Relaxed point defects in LiNbO3 (R-3)

Each is one defect in a periodic cell, named by the atoms that it adds and removes. Nearby atoms may have rearranged, and its site needn't be the most stable one. Unless it was free, the lattice is the bulk crystal's, which may come from another functional.

N in place of one O atom (Li38NNb38O113, charge +1), relaxed in r2SCAN:
190
Lattice="7.8134 10.5258 4.7395 13.0223 -1.5037 -4.7395 -5.2089 12.0295 -4.7395" pbc="T T T"
O 8.75 8.804 -8.354
O 5.862 10.579 -8.343
O 9.064 11.962 -8.34
Li 7.895 10.43 -7.541
N 7.017 12.871 -7.04
Li 7.863 7.49 -6.804
Li 10.492 12.036 -6.815
Li 4.857 12.075 -6.783
O 6.818 5.925 -5.852
O 4.541 7.462 -5.872
O 1.753 9.212 -5.871
O 12.184 9.203 -5.904
O 6.941 9.358 -5.882
O 4.173 10.455 -5.881
O 9.557 13.744 -5.898
O 11.998 14.945 -5.858
O 9.734 16.469 -5.866
O 9.557 4.705 -5.837
O 12.009 5.845 -5.842
O 9.748 7.431 -5.844
O 9.369 10.36 -5.832
O 1.93 11.967 -5.836
O 12.352 11.956 -5.844
O 4.313 13.777 -5.841
O 6.785 15.201 -5.785
Nb 7.756 13.624 -5.312
Nb 0.043 8.982 -5.083
Nb 10.516 9.005 -5.085
Nb 5.173 9.063 -5.076
Nb 13.014 13.565 -5.062
Nb 10.418 18.05 -5.071
Nb 13.007 4.423 -5.036
Nb 7.835 4.542 -5.047
Nb 2.603 13.58 -5.037
Nb 5.229 6.043 -4.397
Nb 10.451 6.012 -4.398
Nb 7.868 10.335 -4.361
Nb -2.535 10.49 -4.403
Nb 2.593 10.57 -4.399
Nb 13.079 10.559 -4.4
Nb 10.38 15.038 -4.402
Nb 5.21 15.093 -4.366
Nb 13.052 19.467 -4.385
Nb 13.127 1.384 -4.175
O 8.359 12.106 -3.973
O 6.23 13.579 -3.8
O 11.327 10.337 -3.651
O -1.783 12.061 -3.661
O 8.642 14.868 -3.692
O 8.848 0.088 -3.601
O 8.522 3.114 -3.574
O 13.771 3.054 -3.568
O 11.456 4.627 -3.571
O 6.253 4.652 -3.602
O 8.725 5.829 -3.601
O 13.897 5.797 -3.594
O 3.507 5.855 -3.623
O 0.73 7.583 -3.618
O 5.953 7.636 -3.647
O 11.165 7.615 -3.636
O -1.54 9.083 -3.612
O 3.655 9.147 -3.648
O 14.064 9.131 -3.617
O 0.898 10.321 -3.611
O 6.091 10.342 -3.64
O 3.316 12.12 -3.592
O 13.737 12.125 -3.583
O 11.429 13.644 -3.621
O 1.047 13.666 -3.588
O -1.693 14.844 -3.599
O 13.9 14.843 -3.589
O 3.489 14.858 -3.573
O 11.099 16.618 -3.612
O 16.343 16.614 -3.595
O 14.079 18.128 -3.558
O 8.852 18.168 -3.621
O 11.31 19.348 -3.617
O 8.888 9.061 -3.497
O 5.877 16.663 -3.539
O 11.262 1.377 -3.236
Li 5.223 3.015 -2.66
Li 15.68 3.029 -2.677
Li -2.575 7.483 -2.677
Li 2.616 7.516 -2.692
Li 13.045 7.534 -2.685
Li 0.045 12.032 -2.699
Li 5.24 12.022 -2.721
Li 10.564 12.049 -2.664
Li 15.646 12.021 -2.673
Li 13.02 16.511 -2.678
Li 2.601 16.555 -2.664
Li 7.815 16.558 -2.698
Li 10.394 20.991 -2.696
Li 10.357 3.198 -2.575
Li 7.818 7.469 -2.626
Li 7.8 13.569 -2.152
Li 0.026 8.965 -2.057
Li 15.603 9.017 -2.075
Li 10.43 18.025 -2.056
Li 0.023 18.051 -2.051
Li 5.247 0.003 -2.04
Li 2.61 4.509 -2.018
Li 7.796 4.54 -1.999
Li 13.026 4.624 -2.017
Li 5.223 9.024 -2.041
Li 10.437 9.029 -2.02
Li 18.257 13.489 -1.979
Li 2.622 13.551 -2.026
Li 13.064 13.553 -2.033
Li 5.228 18.02 -2.024
O 17.534 8.927 -1.173
O 4.396 1.707 -1.113
O 6.809 2.936 -1.105
O 4.521 4.437 -1.115
O 9.682 4.464 -1.058
O 1.701 6.159 -1.094
O 6.932 6.244 -1.116
O 12.128 6.245 -1.108
O 17.371 6.206 -1.103
O 4.166 7.404 -1.137
O 9.394 7.43 -1.102
O 14.603 7.414 -1.128
O 1.902 8.921 -1.131
O 7.127 8.969 -1.113
O 12.348 8.963 -1.119
O 4.338 10.701 -1.117
O 14.78 10.737 -1.111
O 9.536 10.77 -1.146
O 1.594 11.924 -1.11
O 6.797 11.934 -1.136
O 12.024 11.939 -1.129
O 4.537 13.454 -1.107
O 9.751 13.464 -1.145
O 14.969 13.459 -1.085
O 1.732 15.237 -1.086
O 6.943 15.211 -1.114
O 12.175 15.249 -1.116
O 4.194 16.426 -1.072
O 9.406 16.416 -1.117
O 7.146 17.93 -1.12
O 1.919 17.952 -1.089
O 4.367 19.701 -1.12
O 6.824 20.903 -1.126
O 1.571 2.887 -1.005
O -0.749 4.327 -0.96
O 17.263 11.937 -1.031
Nb 2.656 1.455 -0.364
Nb 5.204 6.03 -0.333
Nb 10.416 6.057 -0.295
Nb 18.18 10.426 -0.298
Nb 2.619 10.5 -0.341
Nb 13.055 10.549 -0.336
Nb 7.822 10.553 -0.325
Nb 5.231 15.035 -0.298
Nb 10.451 15.033 -0.332
Nb 2.661 19.523 -0.322
Nb 2.574 7.5 0.332
Nb 13.033 7.542 0.338
Nb 5.212 12.035 0.339
Nb 10.428 12.035 0.333
Nb 7.841 16.514 0.345
Nb 5.214 3.028 0.358
Nb 7.801 7.544 0.358
Nb 15.65 12.069 0.359
Nb 2.613 16.52 0.372
O 5.911 4.625 1.132
O 3.634 6.133 1.122
O 6.074 7.359 1.129
O 11.314 7.354 1.135
O 3.279 9.097 1.113
O 8.52 9.13 1.128
O 13.744 9.123 1.121
O 11.466 10.65 1.113
O 6.257 10.654 1.136
O 3.491 11.834 1.123
O 8.717 11.853 1.143
O 13.926 11.858 1.129
O 11.126 13.626 1.124
O 8.871 15.134 1.146
O 8.832 6.162 1.153
O 5.91 13.604 1.163
O 3.638 15.131 1.164
O 6.126 16.321 1.155
Li 5.199 9.02 2.037
Li 10.436 9.029 2.055
Li 7.824 13.547 2.165
Li 7.855 10.488 2.716
O 9.778 10.398 3.589
O 6.813 8.897 3.665
O 6.957 12.195 3.879

N in place of one O atom (Li38NNb38O113, atomic moments summing to 0.7 μB), loosely relaxed in r2SCAN:
190
Lattice="7.8134 10.5258 4.7395 13.0223 -1.5037 -4.7395 -5.2089 12.0295 -4.7395" pbc="T T T"
O 8.701 8.825 -8.363
O 5.902 10.616 -8.377
O 8.831 12.141 -8.348
Li 7.782 10.453 -7.425
Li 5.146 12.026 -6.859
Li 7.825 7.506 -6.792
Li 10.419 12.025 -6.789
O 9.542 4.712 -5.87
O 6.793 5.913 -5.865
O 12.006 5.911 -5.871
O 4.518 7.437 -5.862
O 9.735 7.441 -5.877
O 1.733 9.223 -5.872
O 12.136 9.225 -5.866
O 4.195 10.426 -5.879
O 9.384 10.454 -5.863
N 7.112 11.924 -5.872
O 1.918 11.954 -5.875
O 12.331 11.954 -5.869
O 4.329 13.743 -5.879
O 9.545 13.731 -5.852
O 12.003 14.939 -5.859
O 6.796 14.974 -5.853
O 9.73 16.459 -5.855
O 6.958 9.157 -5.841
Nb 7.822 4.52 -5.078
Nb 13.026 4.515 -5.08
Nb 0.012 9.034 -5.082
Nb 5.236 9.028 -5.096
Nb 10.402 9.037 -5.084
Nb 2.607 13.539 -5.085
Nb 13.034 13.534 -5.082
Nb 10.421 18.058 -5.086
Nb 7.838 13.591 -5.05
Nb 13.018 1.507 -4.4
Nb 5.217 6.027 -4.403
Nb 10.431 6.026 -4.413
Nb -2.597 10.53 -4.409
Nb 2.624 10.53 -4.413
Nb 13.019 10.526 -4.412
Nb 7.833 10.578 -4.363
Nb 5.208 15.053 -4.417
Nb 10.448 15.059 -4.388
Nb 13.026 19.554 -4.419
O 8.838 0.102 -3.64
O 11.281 1.33 -3.644
O 8.513 3.095 -3.623
O 13.72 3.095 -3.617
O 6.243 4.628 -3.621
O 11.452 4.63 -3.624
O 3.495 5.831 -3.616
O 8.705 5.831 -3.625
O 13.91 5.828 -3.618
O 0.703 7.612 -3.622
O 5.909 7.616 -3.614
O 11.131 7.61 -3.634
O -1.568 9.136 -3.625
O 3.642 9.139 -3.621
O 8.872 9.123 -3.634
O 14.055 9.134 -3.627
O 0.896 10.342 -3.628
O 11.301 10.349 -3.624
O 6.087 10.383 -3.637
O -1.908 12.118 -3.617
O 3.309 12.126 -3.629
O 8.54 12.144 -3.566
O 13.723 12.117 -3.627
O 1.031 13.647 -3.623
O 6.24 13.635 -3.643
O 11.462 13.651 -3.615
O -1.721 14.851 -3.613
O 3.49 14.855 -3.627
O 8.726 14.876 -3.588
O 13.912 14.853 -3.623
O 5.908 16.629 -3.618
O 11.138 16.646 -3.616
O 16.33 16.632 -3.625
O 8.848 18.161 -3.624
O 14.055 18.16 -3.629
O 11.303 19.364 -3.631
Li 5.215 3.016 -2.696
Li 10.427 3.009 -2.692
Li 15.633 3.017 -2.694
Li -2.595 7.524 -2.701
Li 2.612 7.528 -2.698
Li 7.825 7.53 -2.707
Li 13.028 7.527 -2.701
Li 0.006 12.032 -2.7
Li 5.208 12.047 -2.696
Li 10.438 12.043 -2.683
Li 15.629 12.037 -2.704
Li 2.61 16.549 -2.699
Li 7.822 16.56 -2.689
Li 13.038 16.551 -2.691
Li 10.42 21.054 -2.704
Li 5.214 0.01 -2.052
Li 7.816 4.519 -2.054
Li 13.031 4.527 -2.052
Li 0.004 9.034 -2.051
Li 5.213 9.035 -2.054
Li 10.425 9.03 -2.06
Li 15.628 9.031 -2.058
Li 2.61 13.539 -2.054
Li 18.237 13.542 -2.053
Li 0.006 18.05 -2.053
Li 5.215 18.052 -2.051
Li 2.607 4.517 -2.045
Li 7.826 13.545 -2.034
Li 13.033 13.542 -2.049
Li 10.428 18.055 -2.049
O 4.325 1.701 -1.122
O 1.578 2.905 -1.115
O 6.786 2.908 -1.125
O -0.691 4.433 -1.127
O 4.516 4.432 -1.124
O 9.721 4.437 -1.123
O 1.728 6.212 -1.125
O 6.937 6.215 -1.129
O 12.146 6.217 -1.127
O 17.353 6.212 -1.134
O 4.187 7.417 -1.125
O 9.397 7.42 -1.13
O 14.602 7.422 -1.131
O 1.913 8.944 -1.128
O 12.328 8.944 -1.128
O 17.537 8.941 -1.142
O 7.125 8.951 -1.133
O 4.334 10.727 -1.13
O 9.546 10.723 -1.119
O 14.744 10.727 -1.133
O 1.582 11.929 -1.129
O 6.794 11.931 -1.125
O 11.998 11.935 -1.125
O 17.205 11.93 -1.141
O 4.521 13.458 -1.131
O 9.734 13.459 -1.113
O 14.938 13.456 -1.128
O 1.733 15.233 -1.128
O 6.943 15.235 -1.13
O 12.15 15.236 -1.123
O 4.189 16.44 -1.128
O 9.402 16.446 -1.12
O 1.914 17.965 -1.129
O 7.125 17.97 -1.126
O 4.335 19.746 -1.132
O 6.792 20.953 -1.128
Nb 18.231 10.532 -0.362
Nb 2.605 1.51 -0.331
Nb 5.213 6.021 -0.343
Nb 10.423 6.027 -0.342
Nb 2.609 10.534 -0.346
Nb 7.822 10.536 -0.338
Nb 13.024 10.535 -0.344
Nb 5.218 15.045 -0.344
Nb 10.43 15.049 -0.334
Nb 2.611 19.554 -0.347
Nb 5.211 3.014 0.336
Nb 2.608 7.524 0.331
Nb 7.815 7.527 0.328
Nb 13.027 7.527 0.331
Nb 5.213 12.037 0.33
Nb 10.424 12.042 0.34
Nb 15.628 12.039 0.325
Nb 2.612 16.547 0.332
Nb 7.822 16.55 0.333
O 5.91 4.602 1.118
O 3.638 6.13 1.117
O 8.845 6.132 1.114
O 6.095 7.334 1.115
O 11.303 7.334 1.116
O 3.305 9.114 1.113
O 8.514 9.112 1.116
O 13.724 9.115 1.114
O 6.241 10.641 1.116
O 11.451 10.64 1.119
O 3.49 11.847 1.113
O 8.7 11.847 1.121
O 13.907 11.847 1.114
O 5.912 13.624 1.115
O 11.121 13.627 1.128
O 3.64 15.149 1.114
O 8.846 15.154 1.122
O 6.096 16.356 1.115
Li 5.213 9.028 2.035
Li 10.423 9.031 2.041
Li 7.82 13.542 2.045
Li 7.819 10.532 2.687
O 6.793 8.92 3.606
O 9.724 10.449 3.617
O 6.938 12.226 3.609
